Relaxed structures from a DFT study of a free-standing 2.35 nm thick (110) film of Nb (Im-3m); 10 atomic layers

They can include metastable forms, forms that only their symmetry keeps from distorting, and reference structures, such as a clean host or a free molecule. Many lattices were held, and may come from another functional.

A film (10 Nb atoms), relaxed in PBEsol:
10
Lattice="2.8751 0 0 -0.9584 2.7107 0 0 0 36.1" pbc="T T F"
Nb 0.958 1.355 7.849
Nb 0 0 10.04
Nb 0.958 1.355 12.345
Nb 0 0 14.621
Nb 0.958 1.355 16.903
Nb 0 0 19.197
Nb 0.958 1.355 21.479
Nb 0 0 23.755
Nb 0.958 1.355 26.06
Nb 0 0 28.251

A film (10 Nb atoms), relaxed in r2SCAN:
10
Lattice="2.8751 0 0 -0.9584 2.7107 0 0 0 36.1" pbc="T T F"
Nb 0.958 1.355 7.595
Nb 0 0 9.837
Nb 0.958 1.355 12.193
Nb 0 0 14.532
Nb 0.958 1.355 16.874
Nb 0 0 19.226
Nb 0.958 1.355 21.568
Nb 0 0 23.907
Nb 0.958 1.355 26.263
Nb 0 0 28.505
